Relaxed structures from a DFT study of these cases:
- an inhibitor layer of butanal (bound by butanal + H* → C4H9O*) on β-Si3N4(0001) with 6.0 OH and 6.0 NH per nm²
- a full inhibitor layer of butanal (bound by butanal + H* → C4H9O*) on β-Si3N4(0001) with 6.0 OH and 6.0 NH per nm²

They can include metastable forms and reference structures, such as a clean host or a free molecule. Learned potentials proposed many of the starting structures, and made any amorphous part.

A slab (H36N60O9Si45), relaxed in r2SCAN+rVV10 with the first 60 atoms held:
150
Lattice="13.1581 0 0 -6.5791 11.3953 0 0 0 27.5" pbc="T T F"
H 10.907 0.976 6
H 6.859 1.361 6
H 1.971 1.461 6
H 4.328 4.775 6
H 0.28 5.159 6
H 8.55 5.26 6
H -2.251 8.573 6
H 6.859 8.958 6
H 1.971 9.058 6
H 4.546 1.866 6.36
H -0.657 2.727 6.36
H 9.269 3.005 6.359
H -2.033 5.664 6.36
H 5.922 6.525 6.36
H 2.689 6.803 6.359
H 4.546 9.463 6.36
H -0.657 10.323 6.36
H -3.89 10.602 6.359
N 8.772 0 7.197
Si 10.487 0.212 7.197
Si 7.731 1.379 7.197
Si 1.52 2.207 7.197
N -0.203 2.392 7.197
N 4.609 2.426 7.197
N 8.752 2.779 7.197
N 2.193 3.798 7.197
Si 3.908 4.011 7.197
Si 1.152 5.177 7.197
Si 8.099 6.006 7.197
N -1.97 6.225 7.197
N 6.376 6.191 7.197
N 2.173 6.577 7.197
N -4.386 7.597 7.197
Si -2.672 7.809 7.197
Si 7.731 8.975 7.197
Si 1.52 9.804 7.197
N -0.203 9.989 7.197
N 4.609 10.023 7.197
N -4.406 10.375 7.197
N 4.386 0 8.649
N 10.985 1.02 8.649
N 1.97 1.372 8.649
N 6.783 1.406 8.649
Si 5.059 1.591 8.649
Si -1.152 2.42 8.649
Si 9.251 3.586 8.649
N -2.193 3.799 8.649
N 4.406 4.818 8.649
N 0.203 5.205 8.649
N 8.549 5.171 8.649
Si -1.52 5.389 8.649
Si 5.427 6.218 8.649
Si 2.672 7.384 8.649
N 4.386 7.597 8.649
N -2.173 8.617 8.649
N 1.97 8.969 8.649
N 6.782 9.003 8.649
Si 5.059 9.188 8.649
Si -1.152 10.017 8.649
Si -3.908 11.183 8.649
Si 10.496 0.198 10.098
Si 7.74 1.386 10.099
Si 1.506 2.208 10.101
N -0.221 2.397 10.098
N 4.618 2.414 10.1
N 8.762 2.79 10.101
N 2.19 3.798 10.116
Si 3.91 4.001 10.097
Si 1.16 5.189 10.098
Si 8.082 6.008 10.097
N -1.968 6.206 10.099
N 6.358 6.195 10.099
N 2.183 6.592 10.099
N -4.386 7.597 10.12
Si -2.666 7.795 10.097
Si 7.742 8.99 10.098
Si 1.507 9.805 10.096
N -0.218 9.992 10.097
N 4.616 10.006 10.1
N -4.39 10.389 10.101
N 2.196 11.394 10.121
N 11 0.995 11.549
N 4.388 4.816 11.54
N 0.217 5.23 11.548
N 8.521 5.173 11.548
N -2.161 8.59 11.548
N 1.948 8.973 11.547
N 6.803 9.026 11.55
N 1.945 1.377 11.552
N 6.801 1.407 11.557
Si 5.076 1.595 11.568
Si -1.157 2.407 11.565
Si 9.244 3.605 11.562
Si -1.502 5.385 11.562
Si 5.41 6.203 11.561
Si 2.667 7.4 11.563
Si 5.084 9.184 11.563
Si -1.165 10.002 11.557
Si -3.909 11.206 11.567
N 4.392 0 11.659
N 10.964 3.797 11.664
N 4.387 7.601 11.664
N 4.588 2.486 12.93
Si 10.483 0.221 13.013
Si 7.737 1.355 13.004
Si 1.554 2.218 13.027
N -0.159 2.422 12.966
N 8.76 2.73 12.974
Si 3.889 4.027 13.012
Si 1.148 5.162 13.017
Si 8.112 6.016 13.014
N -2.014 6.241 12.967
N 6.412 6.216 12.962
N 2.17 6.543 12.974
Si -2.689 7.818 13.014
Si 7.735 8.957 13.017
Si 1.542 9.812 13.009
N -0.162 10.01 12.962
N 4.578 10.041 12.972
N -4.398 10.33 12.968
N 2.19 3.809 13.141
N -4.385 7.595 13.145
N 2.206 11.393 13.147
H 9.545 2.629 13.617
H -0.462 3.136 13.628
H -2.481 5.62 13.629
H 2.944 6.439 13.631
H 6.095 6.91 13.638
H 4.114 9.42 13.634
H -3.638 10.258 13.644
H -0.484 10.721 13.616
H 4.589 1.956 13.793
H 11.845 1.415 14.242
H 8.441 4.231 14.224
H -0.564 5.763 14.24
H 1.872 8.04 14.249
H -1.304 8.984 14.234
H 1.839 0.448 14.279
O 10.931 1.094 14.319
O 6.716 1.319 14.299
O 2.03 1.395 14.346
O 4.331 4.894 14.324
O 0.164 5.126 14.319
H 5.263 5.153 14.293
O 8.634 5.179 14.315
O -2.222 8.681 14.319
O 6.758 8.918 14.324
O 2.056 8.992 14.324
H 6.035 9.561 14.255
H 7.144 1.088 15.129

A slab (C32H100N60O17Si45), relaxed in r2SCAN+rVV10 with the first 60 atoms held:
254
Lattice="13.1581 0 0 -6.5791 11.3953 0 0 0 27.5" pbc="T T F"
H 10.907 0.976 6
H 6.859 1.361 6
H 1.971 1.461 6
H 4.328 4.775 6
H 0.28 5.159 6
H 8.55 5.26 6
H -2.251 8.573 6
H 6.859 8.958 6
H 1.971 9.058 6
H 4.546 1.866 6.36
H -0.657 2.727 6.36
H 9.269 3.005 6.359
H -2.033 5.664 6.36
H 5.922 6.525 6.36
H 2.689 6.803 6.359
H 4.546 9.463 6.36
H -0.657 10.323 6.36
H -3.89 10.602 6.359
N 8.772 0 7.197
Si 10.487 0.212 7.197
Si 7.731 1.379 7.197
Si 1.52 2.207 7.197
N -0.203 2.392 7.197
N 4.609 2.426 7.197
N 8.752 2.779 7.197
N 2.193 3.798 7.197
Si 3.908 4.011 7.197
Si 1.152 5.177 7.197
Si 8.099 6.006 7.197
N -1.97 6.225 7.197
N 6.376 6.191 7.197
N 2.173 6.577 7.197
N -4.386 7.597 7.197
Si -2.672 7.809 7.197
Si 7.731 8.975 7.197
Si 1.52 9.804 7.197
N -0.203 9.989 7.197
N 4.609 10.023 7.197
N -4.406 10.375 7.197
N 4.386 0 8.649
N 10.985 1.02 8.649
N 1.97 1.372 8.649
N 6.783 1.406 8.649
Si 5.059 1.591 8.649
Si -1.152 2.42 8.649
Si 9.251 3.586 8.649
N -2.193 3.799 8.649
N 4.406 4.818 8.649
N 0.203 5.205 8.649
N 8.549 5.171 8.649
Si -1.52 5.389 8.649
Si 5.427 6.218 8.649
Si 2.672 7.384 8.649
N 4.386 7.597 8.649
N -2.173 8.617 8.649
N 1.97 8.969 8.649
N 6.782 9.003 8.649
Si 5.059 9.188 8.649
Si -1.152 10.017 8.649
Si -3.908 11.183 8.649
N 8.771 0.004 10.103
Si 10.487 0.208 10.101
Si 7.731 1.386 10.102
Si 1.513 2.212 10.095
N -0.215 2.385 10.096
N 4.621 2.423 10.092
N 8.757 2.791 10.107
N 2.195 3.801 10.101
Si 3.909 4.006 10.096
Si 1.153 5.181 10.094
Si 8.09 6.013 10.094
N -1.967 6.219 10.089
N 6.361 6.19 10.102
N 2.179 6.587 10.107
N -4.39 7.602 10.107
Si -2.672 7.805 10.097
Si 7.73 8.984 10.103
Si 1.513 9.81 10.093
N -0.213 9.987 10.098
N 4.614 10.015 10.096
N -4.401 10.387 10.104
N 1.99 1.404 11.546
Si 5.07 1.586 11.547
N 0.195 5.168 11.524
Si -1.512 5.386 11.547
N -2.194 8.634 11.544
N 1.988 8.997 11.548
N 4.387 0.003 11.648
N 10.968 1.03 11.555
N 6.78 1.39 11.551
Si -1.147 2.412 11.565
Si 9.238 3.61 11.565
N 4.387 4.828 11.551
N 8.563 5.201 11.55
Si 5.425 6.212 11.572
Si 2.647 7.399 11.574
N 6.773 8.985 11.552
Si 5.061 9.18 11.555
Si -1.153 10.013 11.563
Si -3.911 11.211 11.557
N 10.96 3.795 11.655
N 4.373 7.592 11.673
N -0.135 2.368 12.941
N 4.57 2.467 12.921
N 6.443 6.191 12.949
N -2.015 6.287 12.905
N -0.136 10.001 12.936
N 4.578 10.07 12.933
N 8.779 0.057 13.049
Si 10.474 0.233 13.006
Si 7.711 1.389 13.016
Si 1.551 2.254 12.993
N 8.677 2.802 12.984
Si 3.875 4.019 12.985
Si 1.103 5.167 12.999
Si 8.136 6.07 12.979
N 2.065 6.587 12.982
Si -2.692 7.844 12.995
Si 7.705 9.001 13.014
Si 1.553 9.864 12.972
N -4.45 10.377 12.959
N 2.188 3.844 13.064
N -4.393 7.662 13.071
H 4.283 1.86 13.68
H -0.589 2.826 13.733
H 8.348 3.469 13.687
H -2.256 5.684 13.684
H 1.792 7.248 13.713
H 4.274 9.461 13.685
H -4.676 11.034 13.695
H 5.967 6.553 13.775
H -0.607 10.343 13.771
H 10.307 3.282 14.028
H 3.793 7.145 14.202
O 2.127 1.497 14.344
O 0.143 4.979 14.294
O 8.713 5.283 14.315
O 2.099 9.065 14.316
O 11.062 0.855 14.422
O 4.446 4.639 14.403
O -2.077 8.502 14.374
O 6.915 1.204 14.459
O 6.914 8.896 14.464
H -2.77 11.007 14.47
H 12.575 0.219 14.699
H 5.925 3.9 14.674
O 10.932 3.142 14.764
H -0.613 7.567 14.831
H 1.484 0.99 14.872
O 6.708 3.429 15.03
O 4.339 6.87 14.959
O -6.379 11.144 15.074
H 2.798 5.533 15.214
O -2.223 10.66 15.191
C 10.614 1.894 15.3
H 5.262 2.007 15.346
C 3.889 5.588 15.303
O 0.08 7.06 15.3
H -3.716 9.267 15.343
H 5.286 9.779 15.333
H 8.021 0.003 15.382
H 9.528 1.784 15.401
C 6.348 2.14 15.386
H -1.422 5.67 15.389
C -0.325 5.734 15.391
H 8.189 7.594 15.427
C -2.626 9.329 15.397
C 6.377 9.838 15.392
C 8.332 5.677 15.646
C 1.665 9.489 15.632
H 7.239 5.605 15.706
H 0.574 9.38 15.654
O 8.743 6.98 15.936
O 2.023 10.806 15.892
H 8.752 3.732 16.356
H 2.077 7.578 16.443
H -0.766 1.759 16.463
H 10.072 4.872 16.537
H 3.406 8.725 16.539
C 11.311 1.798 16.642
H 0.028 4.043 16.617
C 8.99 4.755 16.64
H 4.21 3.127 16.66
C 0.204 5.121 16.67
H 1.288 5.27 16.691
C 4.323 5.277 16.718
C 2.326 8.615 16.665
C -2.104 8.836 16.731
H -1.021 8.986 16.747
H 7.912 1.693 16.799
C 6.832 1.869 16.805
H 5.418 5.298 16.762
H 6.435 7.387 16.805
H -2.276 7.759 16.755
H -5.235 9.407 16.782
C 6.837 9.502 16.794
H 4.471 11.09 17.042
H -0.312 11.195 17.021
H 2.722 3.894 17.135
H 11.112 2.747 17.151
C 3.808 3.95 17.256
H 3.966 6.099 17.347
H 6.675 2.804 17.351
C 6.195 8.267 17.402
H 5.108 8.371 17.352
H 6.609 10.373 17.414
C 10.876 0.653 17.54
C 6.115 0.75 17.536
H 5.038 0.946 17.498
H 9.794 0.701 17.686
H -1.51 5.688 17.843
C -0.417 5.702 17.931
H -3.812 9.34 17.937
H -0.138 6.756 18.02
C -2.729 9.47 17.964
H -2.547 10.547 17.969
H 7.459 4.992 18.132
C 8.554 5.025 18.072
C 1.911 8.969 18.085
H 0.817 8.972 18.151
H 8.84 6.043 18.35
H 2.232 9.988 18.312
C 4.169 3.762 18.723
H 12.666 0.682 18.776
H 8.878 3.002 18.797
C 6.619 8.054 18.847
C 11.579 0.698 18.889
H 5.252 3.799 18.869
H 2.171 6.975 18.901
H 7.703 7.947 18.929
H 7.648 0.438 19.035
C 6.577 0.649 18.983
H 3.814 2.803 19.107
H -0.332 3.893 19.124
C 9.154 4.029 19.055
H 10.246 4.087 19.05
C 2.482 8.002 19.114
H 3.575 8.023 19.11
C 0.003 4.933 19.176
C -2.202 8.835 19.245
H 3.732 4.553 19.337
H 1.091 4.916 19.28
H 6.165 7.153 19.267
H -2.445 7.769 19.277
H -1.114 8.921 19.316
H 11.322 1.612 19.431
H 6.398 1.586 19.517
H 6.321 8.902 19.471
H -0.523 11.249 19.519
H 4.716 11.244 19.516
H 8.818 4.219 20.076
H -0.412 5.376 20.084
H 2.149 8.247 20.124
H -2.633 9.304 20.132
